Relaxed surfaces of Ca2RuO4 (Pbca)

Miller indices refer to the conventional cell with roughly a = 5.4 Å, b = 5.6 Å, c = 11.8 Å. A slab's termination, or an adsorbate's site, needn't be the most stable one. Unless it was free, the lattice is the bulk crystal's, which may come from another functional.

A (001) slab with CO added as an adsorbate (1 C, 8 Ca, 17 O and 4 Ru atoms), relaxed in r2SCAN with the first 18 atoms held:
30
Lattice="5.3546 0 0 0 5.7296 0 0 0 24.6568" pbc="T T F"
O 0.414 0.167 6.277
O 2.263 3.032 6.277
Ca 0.059 2.445 6.516
Ca 2.618 5.31 6.517
O 3.677 1.109 7.797
O 4.355 3.974 7.797
Ru 2.683 2.861 8.153
Ru 5.349 5.726 8.153
O 1 1.753 8.509
O 1.677 4.618 8.509
Ca 2.675 0.402 9.891
Ca 0.002 3.267 9.89
O 3.09 2.722 10.077
O 4.942 5.586 10.077
O 0.413 2.722 12.08
O 2.265 5.586 12.08
Ca 5.352 0.402 12.266
Ca 2.68 3.267 12.266
O 4.334 4.595 13.625
O 3.718 1.775 13.737
Ru 2.671 0.007 14.018
Ru 5.348 2.892 14.001
O 1.01 1.159 14.371
O 1.596 3.972 14.397
O 3.059 0.101 15.847
Ca 5.317 5.451 15.79
Ca 2.538 2.358 15.922
O 4.804 3.195 16.053
C 4.844 2.242 17.038
O 0.603 1.686 17.192

A (001) slab with CO added as an adsorbate (1 C, 8 Ca, 17 O and 4 Ru atoms), relaxed in r2SCAN with the first 18 atoms held:
30
Lattice="5.3546 0 0 0 5.7296 0 0 0 24.6568" pbc="T T F"
O 0.414 0.167 6.277
O 2.263 3.032 6.277
Ca 0.059 2.445 6.516
Ca 2.618 5.31 6.517
O 3.677 1.109 7.797
O 4.355 3.974 7.797
Ru 2.683 2.861 8.153
Ru 5.349 5.726 8.153
O 1 1.753 8.509
O 1.677 4.618 8.509
Ca 2.675 0.402 9.891
Ca 0.002 3.267 9.89
O 3.09 2.722 10.077
O 4.942 5.586 10.077
O 0.413 2.722 12.08
O 2.265 5.586 12.08
Ca 5.352 0.402 12.266
Ca 2.68 3.267 12.266
O 4.339 4.591 13.621
O 3.734 1.769 13.713
Ru 2.671 0.001 14.019
Ru 0.012 2.903 13.997
O 1.017 1.162 14.395
O 1.611 3.968 14.372
O 3.053 0.093 15.845
Ca 5.335 5.441 15.847
Ca 2.689 2.391 15.85
O 4.859 3.179 16.061
C 0.375 2.455 16.88
O 5.188 1.474 17.414

A (001) slab with CO added as an adsorbate (1 C, 8 Ca, 17 O and 4 Ru atoms), relaxed in r2SCAN with the first 18 atoms held:
30
Lattice="5.3546 0 0 0 5.7296 0 0 0 24.6568" pbc="T T F"
O 0.414 0.167 6.277
O 2.263 3.032 6.277
Ca 0.059 2.445 6.516
Ca 2.618 5.31 6.517
O 3.677 1.109 7.797
O 4.355 3.974 7.797
Ru 2.683 2.861 8.153
Ru 5.349 5.726 8.153
O 1 1.753 8.509
O 1.677 4.618 8.509
Ca 2.675 0.402 9.891
Ca 0.002 3.267 9.89
O 3.09 2.722 10.077
O 4.942 5.586 10.077
O 0.413 2.722 12.08
O 2.265 5.586 12.08
Ca 5.352 0.402 12.266
Ca 2.68 3.267 12.266
O 3.676 1.75 13.644
O 4.348 4.615 13.642
Ru 0.001 2.863 14.005
Ru 2.671 5.724 13.998
O 1.005 1.11 14.362
O 1.674 3.98 14.36
Ca 2.726 2.447 15.637
Ca 5.311 5.31 15.672
O 3.103 0.17 15.88
O 4.926 3.024 15.868
C 1.718 5.3 17.788
O 2.475 5.192 18.625

A (001) slab with CO added as an adsorbate (1 C, 8 Ca, 17 O and 4 Ru atoms), relaxed in r2SCAN with the first 18 atoms held:
30
Lattice="5.3546 0 0 0 5.7296 0 0 0 24.6568" pbc="T T F"
O 0.414 0.167 6.277
O 2.263 3.032 6.277
Ca 0.059 2.445 6.516
Ca 2.618 5.31 6.517
O 3.677 1.109 7.797
O 4.355 3.974 7.797
Ru 2.683 2.861 8.153
Ru 5.349 5.726 8.153
O 1 1.753 8.509
O 1.677 4.618 8.509
Ca 2.675 0.402 9.891
Ca 0.002 3.267 9.89
O 3.09 2.722 10.077
O 4.942 5.586 10.077
O 0.413 2.722 12.08
O 2.265 5.586 12.08
Ca 5.352 0.402 12.266
Ca 2.68 3.267 12.266
O 4.333 4.587 13.615
O 3.732 1.766 13.701
Ru 0.001 2.897 13.995
Ru 2.674 5.729 14.021
O 1.02 1.159 14.386
O 1.603 3.969 14.375
O 3.066 0.12 15.849
Ca 2.685 2.41 15.818
Ca 5.348 5.48 15.887
O 4.821 3.169 16.046
C 0.103 2.236 16.877
O 1.083 2.73 17.462

A (001) slab with CO added as an adsorbate (1 C, 8 Ca, 17 O and 4 Ru atoms), relaxed in HSE06+D4 with the first 18 atoms held:
30
Lattice="5.3546 0 0 0 5.7296 0 0 0 24.6568" pbc="T T F"
O 0.414 0.167 6.277
O 2.263 3.032 6.277
Ca 0.059 2.445 6.516
Ca 2.618 5.31 6.517
O 3.677 1.109 7.797
O 4.355 3.974 7.797
Ru 2.683 2.861 8.153
Ru 5.349 5.726 8.153
O 1 1.753 8.509
O 1.677 4.618 8.509
Ca 2.675 0.402 9.891
Ca 0.002 3.267 9.89
O 3.09 2.722 10.077
O 4.942 5.586 10.077
O 0.413 2.722 12.08
O 2.265 5.586 12.08
Ca 5.352 0.402 12.266
Ca 2.68 3.267 12.266
O 4.325 4.584 13.593
O 3.751 1.769 13.696
Ru 2.669 0.01 13.993
Ru 0.013 2.911 13.973
O 1.587 3.982 14.343
O 1.025 1.177 14.362
O 3.047 0.103 15.797
Ca 2.683 2.401 15.821
Ca 5.32 5.455 15.801
O 4.863 3.184 16.023
C 0.378 2.471 16.834
O 5.204 1.487 17.364

A (001) slab with CO added as an adsorbate (1 C, 8 Ca, 17 O and 4 Ru atoms), relaxed in HSE06+D4 with the first 18 atoms held:
30
Lattice="5.3546 0 0 0 5.7296 0 0 0 24.6568" pbc="T T F"
O 0.414 0.167 6.277
O 2.263 3.032 6.277
Ca 0.059 2.445 6.516
Ca 2.618 5.31 6.517
O 3.677 1.109 7.797
O 4.355 3.974 7.797
Ru 2.683 2.861 8.153
Ru 5.349 5.726 8.153
O 1 1.753 8.509
O 1.677 4.618 8.509
Ca 2.675 0.402 9.891
Ca 0.002 3.267 9.89
O 3.09 2.722 10.077
O 4.942 5.586 10.077
O 0.413 2.722 12.08
O 2.265 5.586 12.08
Ca 5.352 0.402 12.266
Ca 2.68 3.267 12.266
O 4.315 4.575 13.582
O 3.749 1.765 13.674
Ru 2.672 0.008 13.992
Ru 0 2.908 13.967
O 1.578 3.987 14.349
O 1.03 1.179 14.357
O 3.068 0.135 15.797
Ca 2.681 2.423 15.773
Ca 5.343 5.502 15.856
O 4.815 3.175 16.002
C 0.103 2.261 16.821
O 1.077 2.763 17.4

A (001) slab (8 Ca, 16 O and 4 Ru atoms, net moment 8 μB), relaxed in r2SCAN+rVV10:
28
Lattice="5.3414 0 0 0 5.4 0 0 0 25.0653" pbc="T T F"
O 0.325 2.584 7.531
O 2.345 5.284 7.531
Ca 0.103 0.286 7.742
Ca 2.567 2.986 7.742
O 3.695 1.654 9.222
O 4.317 4.354 9.222
Ru 2.675 0.002 9.505
Ru 5.337 2.702 9.505
O 1.021 1.044 9.782
O 1.649 3.744 9.782
Ca 2.72 2.44 11.346
Ca 5.292 5.14 11.346
O 2.986 0.089 11.516
O 5.026 2.789 11.516
O 0.315 0.089 13.549
O 2.355 2.789 13.549
Ca 0.05 2.44 13.719
Ca 2.621 5.14 13.719
O 3.692 1.044 15.283
O 4.32 3.744 15.283
Ru 0.004 0.002 15.56
Ru 2.667 2.702 15.56
O 1.024 1.654 15.843
O 1.647 4.354 15.843
Ca 2.774 0.286 17.323
Ca 5.238 2.986 17.323
O 2.996 2.584 17.535
O 5.016 5.284 17.535

A (010) slab (16 Ca, 32 O and 8 Ru atoms, net moment 16 μB), relaxed in r2SCAN+rVV10:
56
Lattice="5.3414 0 0 0 12.0654 0 0 0 25.2555" pbc="T T F"
O 3.687 6.135 7.587
O 1.017 11.963 7.587
Ru 5.195 6.092 8.626
Ru 2.524 12.006 8.626
Ca 0.139 1.853 8.666
Ca 2.81 4.179 8.666
O 0.237 8.031 8.716
O 2.907 10.067 8.716
O 2.433 1.998 8.771
O 5.104 4.034 8.771
Ca 2.611 7.87 8.807
Ca 5.282 10.228 8.807
O 4.29 0.169 9.596
O 1.619 5.864 9.596
O 4.357 6.246 10.322
O 1.686 11.852 10.322
Ca 2.641 1.801 11.146
Ca 5.312 4.232 11.146
O 0.231 2.006 11.281
O 2.902 4.027 11.281
Ru 2.66 6.041 11.27
O 2.431 8.038 11.255
O 5.102 10.06 11.255
Ru 5.331 12.057 11.27
Ca 0.093 7.868 11.472
Ca 2.764 10.231 11.472
O 3.714 0.177 12.341
O 1.043 5.855 12.341
O 3.714 6.21 12.914
O 1.043 11.888 12.914
Ca 0.093 1.835 13.783
Ca 2.764 4.198 13.783
Ru 2.66 0.008 13.986
O 2.431 2.005 14.001
O 5.102 4.028 14.001
Ru 5.331 6.025 13.986
O 0.231 8.038 13.974
O 2.902 10.06 13.974
Ca 2.641 7.833 14.109
Ca 5.312 10.265 14.109
O 4.357 0.214 14.934
O 1.686 5.819 14.934
O 4.29 6.202 15.659
O 1.619 11.897 15.659
Ca 2.611 1.837 16.448
Ca 5.282 4.195 16.448
O 0.237 1.999 16.539
O 2.907 4.034 16.539
O 2.433 8.031 16.484
O 5.104 10.067 16.484
Ru 5.195 0.059 16.629
Ru 2.524 5.973 16.629
Ca 0.139 7.886 16.589
Ca 2.81 10.212 16.589
O 3.687 0.102 17.668
O 1.017 5.931 17.668

A (010) slab (16 Ca, 32 O and 8 Ru atoms, net moment 16 μB), relaxed in r2SCAN+rVV10:
56
Lattice="5.4 0 0 0 12.0654 0 0 0 25.1234" pbc="T T F"
O 4.362 5.921 7.585
O 3.738 11.954 7.585
Ru 5.243 0.003 8.621
Ru 2.857 6.036 8.621
Ca 2.902 1.862 8.705
O 5.237 2.019 8.68
Ca 0.131 4.201 8.735
Ca 5.198 7.894 8.705
O 2.863 8.052 8.68
Ca 2.569 10.234 8.735
O 2.569 4.039 8.84
O 0.131 10.072 8.84
O 1.638 0.163 9.547
O 1.062 6.196 9.547
O 4.398 0.099 10.315
O 3.702 6.132 10.315
O 5.359 4.017 11.115
O 2.74 10.05 11.115
Ca 0.192 1.814 11.248
Ru 0.027 6.021 11.231
Ca 2.508 7.847 11.248
Ru 2.673 12.054 11.231
Ca 2.855 4.192 11.263
Ca 5.245 10.225 11.263
O 2.628 1.996 11.371
O 0.072 8.029 11.371
O 1.658 5.879 12.259
O 1.042 11.912 12.259
O 4.358 5.879 12.864
O 3.742 11.912 12.864
O 5.328 1.996 13.752
O 2.772 8.029 13.752
Ca 2.892 1.814 13.876
Ca 0.155 4.192 13.86
Ru 2.727 6.021 13.892
Ca 5.208 7.847 13.876
Ca 2.545 10.225 13.86
Ru 5.373 12.054 13.892
O 2.659 4.017 14.008
O 0.041 10.05 14.008
O 1.698 0.099 14.809
O 1.002 6.132 14.809
O 4.338 0.163 15.576
O 3.762 6.196 15.576
O 5.269 4.039 16.283
O 2.831 10.072 16.283
Ca 0.202 1.862 16.419
O 2.537 2.019 16.443
Ca 2.831 4.201 16.388
Ca 2.498 7.894 16.419
O 0.163 8.052 16.443
Ca 5.269 10.234 16.388
Ru 2.543 0.003 16.502
Ru 0.157 6.036 16.502
O 1.662 5.921 17.538
O 1.038 11.954 17.538

A (113) slab (32 Ca, 64 O and 16 Ru atoms, net moment 32 μB), relaxed in r2SCAN+rVV10:
112
Lattice="7.5954 0 0 3.6734 16.594 0 0 0 25.8426" pbc="T T F"
O 2.048 1.296 7.816
O 1.836 6.745 7.835
O 3.764 9.57 7.913
O 3.627 14.983 7.911
O 5.602 4.97 8.048
O 7.518 13.322 8.051
O 7.613 3.245 8.328
O 5.639 11.492 8.41
Ca 7.8 5.603 8.581
Ca 3.518 5.673 8.642
Ca 9.374 8.727 8.646
Ca 5.344 13.902 8.569
O 9.396 11.328 8.666
Ru 1.893 2.866 8.75
Ca 9.611 13.88 8.754
Ca 0.237 0.249 8.907
Ru 5.779 3.329 8.94
Ru 3.72 11.152 8.887
Ru 7.454 11.663 8.905
O 3.859 2.856 9.006
Ca 5.55 8.669 9.046
Ca 3.876 0.43 9.119
O 7.366 9.809 9.741
O 6.075 1.537 9.806
O 1.904 4.557 9.965
O 3.703 12.796 10.04
O 5.811 15.669 10.034
O 7.387 7.119 10.227
O 4.111 7.266 10.155
O 9.038 15.514 10.202
O 1.439 1.927 10.375
O 4.472 10.178 10.398
O 7.714 12.409 10.631
O 5.551 4.147 10.674
O 1.978 8.88 10.959
Ca 3.486 3.209 11.336
O 3.853 0.958 11.395
Ru 7.695 8.722 11.442
Ru 1.947 0.43 11.523
Ru 5.734 0.444 11.472
Ca 7.426 3.022 11.51
Ca 9.643 11.289 11.465
Ca 1.778 6.145 11.628
Ca 5.689 6.246 11.557
Ru 3.84 8.726 11.569
O 3.69 16.562 11.617
Ca 6.026 11.175 11.703
Ca 7.69 14.383 11.748
Ca 3.896 14.277 11.81
O 5.802 8.65 11.989
O 7.81 4.794 12.847
O 7.937 10.286 12.795
O 9.681 13.123 12.828
O 6.077 15.635 12.812
O 5.962 1.955 12.907
O 3.348 7.362 12.853
O 5.473 12.983 12.936
O 1.754 1.816 13.014
O 3.497 4.653 13.048
O 8.087 7.577 12.989
O 3.625 10.145 12.995
O 9.031 15.897 13.03
O 5.633 6.288 13.853
Ca 7.539 0.661 14.033
Ca 3.745 0.555 14.094
Ca 5.409 3.763 14.14
Ca 2.062 8.793 14.214
O 3.823 14.97 14.225
Ru 7.595 6.212 14.274
Ca 5.746 8.692 14.286
Ca 4.009 11.916 14.333
Ru 9.488 14.508 14.319
Ca 1.792 3.649 14.377
Ru 3.74 6.216 14.401
O 7.582 13.98 14.448
Ru 5.7 14.495 14.37
Ca 7.949 11.729 14.507
O 1.861 6.058 14.884
O 3.721 2.53 15.211
O 5.884 10.791 15.168
O 6.963 4.76 15.444
O 9.995 13.011 15.468
O 4.047 7.819 15.616
O 6.07 16.018 15.641
O 7.323 7.673 15.688
O 7.732 2.143 15.802
O 9.297 15.863 15.809
O 9.53 10.381 15.877
O 5.36 13.402 16.037
O 4.069 5.129 16.101
Ca 7.559 14.508 16.723
Ca 5.885 6.269 16.797
O 7.576 12.083 16.837
Ru 3.98 3.275 16.937
Ru 5.655 11.61 16.902
Ca 3.602 14.689 16.936
Ru 7.714 3.786 16.955
Ca 1.823 1.058 17.088
Ru 9.541 12.072 17.093
O 2.038 3.61 17.177
Ca 2.061 6.211 17.197
Ca 7.917 9.265 17.201
Ca 6.091 1.036 17.273
Ca 3.635 9.336 17.261
O 5.795 3.446 17.433
O 3.821 11.694 17.515
O 3.916 1.616 17.791
O 5.832 9.968 17.794
O 7.671 5.368 17.93
O 3.886 16.55 17.932
O 2.003 8.193 18.007
O 9.387 13.642 18.026

A (121) slab (40 Ca, 80 O and 20 Ru atoms, net moment 36 μB), relaxed in r2SCAN+rVV10 with the first 56 atoms held:
140
Lattice="11.97 0 0 4.767 12.3037 0 0 0 27.6207" pbc="T T F"
Ru 7.256 4.264 11.508
Ru 9.639 10.416 11.508
O 5.106 0.122 11.692
Ca 13.083 6.092 11.674
O 11.571 10.111 11.671
O 9.188 4.483 11.776
O 5.069 10.06 11.928
O 2.686 4.432 12.032
O 7.022 6.19 12.11
Ca 7.192 8.438 12.094
Ca 15.782 12.167 12.056
O 13.551 8.225 12.236
O 10.547 2.049 12.357
Ca 4.936 2.191 12.57
Ru 10.857 4.028 12.689
Ru 13.241 10.18 12.689
Ca 4.809 5.865 12.809
O 11.167 6.008 13.022
O 12.93 12.135 13.143
O 2.722 1.867 13.269
O 7.059 3.625 13.347
Ca 10.7 8.193 13.322
Ca 7.319 11.922 13.284
O 9.442 10.3 13.451
O 12.527 3.574 13.603
Ca 8.631 1.965 13.705
O 4.639 7.935 13.687
O 14.91 10.249 13.708
Ru 2.489 3.792 13.871
Ru 4.872 9.944 13.871
Ca 8.316 5.62 14.037
O 6.804 9.639 14.034
O 4.421 4.011 14.139
O 5.106 11.953 14.055
O 12.272 9.588 14.291
O 9.889 3.96 14.395
Ca 11.015 11.695 14.419
O 2.255 5.718 14.473
Ca 14.395 7.966 14.457
O 8.784 7.753 14.599
O 5.78 1.577 14.72
Ca 12.139 1.719 14.933
Ru 6.09 3.556 15.052
Ru 8.474 9.708 15.052
Ca 12.012 5.393 15.172
O 6.4 5.536 15.385
O 8.164 11.663 15.506
O 9.925 1.395 15.632
Ca 14.522 11.45 15.647
O 2.292 3.153 15.71
Ca 5.933 7.721 15.685
O 4.675 9.828 15.814
O 7.76 3.102 15.966
O 11.842 7.463 16.05
Ca 3.864 1.493 16.068
O 10.143 9.777 16.071
O 9.813 10.536 6.916
Ru 10.731 11.526 8.025
Ca 2.565 3.503 8.063
O 5.457 0.954 8.417
Ca 8.011 9.687 8.383
O 12.491 2.822 8.644
O 4.561 4.7 8.574
O 6.885 11.515 8.607
Ca 12.139 0.595 8.67
O 10.167 4.561 8.828
O 12.281 11.133 9.023
O 14.026 9.121 9.073
Ca 5.986 3.033 9.183
Ru 11.934 4.734 9.24
Ru 14.313 10.958 9.178
O 9.905 0.585 9.255
O 4.329 10.652 9.276
O 13.903 5.125 9.436
Ca 5.837 6.482 9.496
O 9.775 10.362 9.56
O 7.441 4.909 9.691
O 6.458 8.678 9.765
Ca 11.881 8.834 9.834
Ca 3.66 0.347 9.869
O 11.614 6.615 9.864
O 3.382 2.594 9.955
Ca 9.689 2.692 10.155
Ru 6.005 10.687 10.249
Ru 3.633 4.609 10.323
Ca 9.442 6.251 10.426
O 0.978 0.324 10.806
O 4.003 6.527 10.757
O 7.479 2.337 10.857
Ca 3.47 8.708 10.885
Ca 7.348 0.089 10.985
O 11.879 4.038 11.005
O 14.189 10.93 11.119
O 5.31 4.051 11.235
O 7.68 10.767 11.29
Ca 1.452 2.453 11.35
O 9.416 8.371 11.365
Ru 9.69 3.323 16.248
Ru 12.086 9.484 16.272
Ca 3.493 5.1 16.376
O 14.059 9.168 16.431
O 12.34 11.488 16.446
O 11.638 3.574 16.568
O 7.473 9.008 16.607
O 5.118 3.598 16.798
Ca 9.649 7.509 16.789
Ca 6.251 11.226 16.858
O 0.96 1.094 17.012
O 9.471 5.228 16.998
O 3.93 7.222 17.001
Ca 7.523 1.248 17.203
Ru 1.333 3.002 17.447
Ca 7.209 4.947 17.493
Ru 3.776 9.219 17.491
Ca 13.394 7.373 17.828
O 15.471 11.201 17.812
O 5.354 0.988 17.992
O 13.558 5.078 17.956
O 9.602 2.578 18.061
Ca 9.892 10.851 18.089
O 11.925 9.386 18.182
O 3.066 2.477 18.287
Ca 11.158 0.996 18.429
O 6.913 6.993 18.373
Ru 7.424 8.906 18.49
O 5.418 9.219 18.497
Ru 5.011 2.802 18.575
O 7.684 10.765 18.638
Ca 10.829 4.358 18.74
O 7.009 3.038 18.781
O 9.223 8.607 18.771
Ca 13.66 10.601 18.976
Ca 4.778 6.993 19.103
O 14.808 8.566 19.14
O 12.411 2.852 19.219
O 4.564 4.585 19.342
O 8.689 0.579 19.538
Ca 2.41 3.986 19.742
Ru 8.462 2.409 19.812
O 9.471 3.572 20.642

A (111) slab (24 Ca, 48 O and 12 Ru atoms, net moment 24 μB), relaxed in r2SCAN+rVV10 with the first 32 atoms held:
84
Lattice="7.5954 0 0 3.7563 12.6489 0 0 0 25.7409" pbc="T T F"
O 6.142 4.362 10.972
O 3.414 10.682 10.986
O 1.536 4.867 11.147
O 8.02 11.196 11.132
Ca 3.702 6.418 11.407
Ca 7.426 6.395 11.479
Ca 9.726 12.639 11.736
Ca 5.854 12.616 11.807
O 2.115 2.213 12.005
O 7.911 8.502 12.118
O 5.484 2.083 12.418
O 5.741 10.236 12.405
O 3.685 8.372 12.532
O 3.863 4.42 12.565
Ru 1.961 4.044 12.87
Ru 5.759 4.044 12.87
Ru 3.839 10.369 12.87
Ru 7.637 10.369 12.87
O 7.654 3.668 13.176
O 3.993 12.365 13.209
O 6.033 6.005 13.323
O 9.533 10.502 13.336
O 7.362 12.235 13.622
O 1.807 5.875 13.736
Ca 9.419 8.121 13.934
Ca 5.547 8.099 14.005
Ca 4.092 1.693 14.262
Ca 7.815 1.671 14.334
O 2.386 3.222 14.594
O 7.253 9.542 14.609
O 5.375 3.727 14.769
O 4.264 10.056 14.755
O 5.505 6.036 7.475
O 4.06 12.338 7.535
Ca 7.355 7.341 8.24
Ca 5.966 1.001 8.285
Ca 3.822 7.268 8.302
Ca 1.922 0.918 8.543
O 9.443 11.33 8.627
O 5.694 3.158 8.703
O 7.651 5.139 8.694
O 3.885 9.405 8.784
Ru 5.725 5.002 9.045
O 7.431 9.421 8.965
O 1.944 3.043 9.051
Ru 3.79 11.371 9.104
Ru 1.857 4.932 9.213
Ru 7.658 11.33 9.234
O 4.029 0.733 9.498
O 3.816 5.083 9.541
O 9.441 7.054 9.507
O 5.703 11.548 9.698
O 5.7 7.006 9.942
O 7.478 0.683 9.979
Ca 9.381 9.206 10.31
Ca 5.575 9.28 10.365
Ca 3.977 2.849 10.551
Ca 7.791 2.826 10.693
Ca 3.727 5.263 15.047
Ca 7.54 5.24 15.19
Ca 5.893 11.532 15.431
Ca 9.698 11.458 15.376
O 5.817 1.082 15.799
O 4.039 7.406 15.762
O 9.571 9.189 16.043
O 2.077 1.035 16.234
O 7.701 3.005 16.2
O 7.488 7.355 16.243
Ru 2.065 3.157 16.528
Ru 7.615 9.408 16.507
Ru 3.888 9.367 16.637
Ru 5.792 3.087 16.696
O 1.978 5.046 16.69
O 7.842 11.316 16.776
O 3.866 2.949 17.047
O 5.824 4.93 17.038
O 3.794 11.333 16.957
O 5.83 9.408 17.114
Ca 9.595 7.17 17.198
Ca 7.696 0.821 17.439
Ca 4.163 0.748 17.501
Ca 5.551 7.088 17.456
O 3.618 8.399 18.206
O 6.013 2.053 18.266

A (114) slab (40 Ca, 80 O and 20 Ru atoms, net moment 40 μB), relaxed in r2SCAN+rVV10 with the first 63 atoms held:
140
Lattice="7.5954 0 0 -0.1658 19.3986 0 0 0 28.7907" pbc="T T F"
O 7.279 11.603 11.833
O 5.788 14.685 11.964
Ca 5.58 5.047 12.148
O 1.902 7.655 12.066
Ca 1.708 4.988 12.195
O 1.562 14.346 12.234
O 2.22 17.044 12.313
Ru 0 7.504 12.526
Ru 3.798 7.504 12.526
O 5.209 17.364 12.74
O 6.033 0.663 12.819
Ca 2.015 9.962 12.905
Ca 5.887 10.021 12.858
O 5.693 7.354 12.987
O 1.807 0.323 13.088
O 0.316 3.406 13.22
O 3.685 3.067 13.489
O 3.414 5.846 13.503
Ca 0.17 12.99 13.543
Ca 3.893 12.931 13.59
O 3.732 15.234 13.75
Ru 1.837 15.717 13.707
Ru 5.634 15.717 13.707
O -0.059 16.2 13.665
Ca 7.375 18.503 13.825
O 0.425 6.189 13.912
O 0.154 8.969 13.926
Ca 3.504 18.444 13.871
O 3.523 8.629 14.195
O 2.032 11.712 14.326
O 5.741 4.681 14.428
Ca 1.824 2.073 14.51
Ca 5.547 2.015 14.556
O 5.401 11.373 14.596
O 6.059 14.07 14.675
Ru 0.041 4.531 14.888
Ru 3.839 4.531 14.888
O 1.453 14.39 15.102
Ca 2.131 7.047 15.22
O 2.111 17.088 15.181
O 1.937 4.38 15.349
Ca 5.854 6.988 15.267
O 5.48 16.748 15.45
O 4.155 0.432 15.581
O 7.524 0.093 15.851
O 7.253 2.872 15.865
Ca 4.009 10.016 15.905
Ca 0.137 9.957 15.952
O 3.78 13.226 16.027
O -0.024 12.261 16.112
Ru 1.878 12.743 16.069
Ru 5.676 12.743 16.069
Ca 3.619 15.529 16.187
Ca 7.343 15.471 16.233
O 4.264 3.216 16.274
O 3.993 5.995 16.287
O 7.362 5.656 16.557
O 5.871 8.738 16.688
O 1.985 1.708 16.79
Ca 1.625 18.44 16.918
Ca 5.497 18.498 16.872
O 1.645 8.399 16.958
O 2.303 11.096 17.036
O 1.876 0.508 7.869
O 5.564 4.192 8.37
O 0.043 2.562 8.591
O 1.833 5.997 8.606
O -0.009 9.144 8.749
Ru 1.863 2.029 8.949
Ca 3.66 18.909 8.923
O 3.705 8.932 9.01
Ca 0.082 18.685 8.982
O 3.842 1.894 9.114
Ru 5.751 2.484 9.08
Ca 0.172 4.819 9.164
Ca 3.534 4.871 9.219
O 0.169 12.202 9.291
Ca 1.755 7.884 9.634
O 5.597 10.751 9.695
O 5.369 17.381 9.749
O 1.946 17.495 9.684
O 6.139 0.624 9.774
Ca 5.618 7.926 9.832
Ru -0.079 10.457 10.027
Ru 3.794 10.354 10.153
O 1.949 3.568 10.38
O 1.477 0.935 10.488
O 1.806 10.315 10.601
Ca 5.856 12.844 10.582
O 4.161 6.361 10.841
Ca 1.752 12.636 10.784
O 5.524 3.163 10.885
O 7.397 6.069 11.08
O 7.072 8.868 11.24
Ca 3.989 16.202 11.154
O 3.717 19.166 11.247
Ca 0.096 15.977 11.348
Ru 1.808 18.665 11.339
Ru 5.604 18.724 11.272
O 3.859 12.068 11.369
O -0.12 18.199 11.364
Ca 3.581 2.031 11.501
Ca 7.403 1.961 11.599
O 4.089 9.297 11.735
Ru 0.107 1.535 17.245
Ru 3.87 1.54 17.262
Ca 6.029 3.979 17.485
O 5.325 11.374 17.591
O 5.788 1.407 17.701
O 5.947 14.097 17.687
Ca 2.055 4.087 17.755
O 1.711 13.875 17.863
O 0.088 16.866 17.969
O 3.445 19.14 18.013
Ca 0.265 7.108 18.224
Ca 3.667 7.132 18.259
Ru 5.651 9.504 18.436
O -0.059 10.096 18.414
Ca -0.029 12.404 18.428
Ca 3.546 12.54 18.418
O 3.584 16.444 18.419
O 0.654 0.174 18.528
Ru 1.891 9.926 18.489
O 0.2 2.888 18.677
O 3.726 9.379 18.725
O 1.996 5.964 18.828
O 3.577 2.558 18.89
Ca 5.707 15.894 19.019
O 5.844 7.824 19.194
Ca 1.576 15.669 19.221
O 5.645 18.272 19.201
O 1.94 11.421 19.629
Ru 3.637 18.153 19.661
Ru -0.057 18.075 19.782
Ca 5.825 1.129 19.95
Ca 1.948 1.272 20.009
O 1.854 17.744 20.151
O 7.249 16.372 20.55
O 3.908 0.23 20.77
O 0.003 0.098 20.989
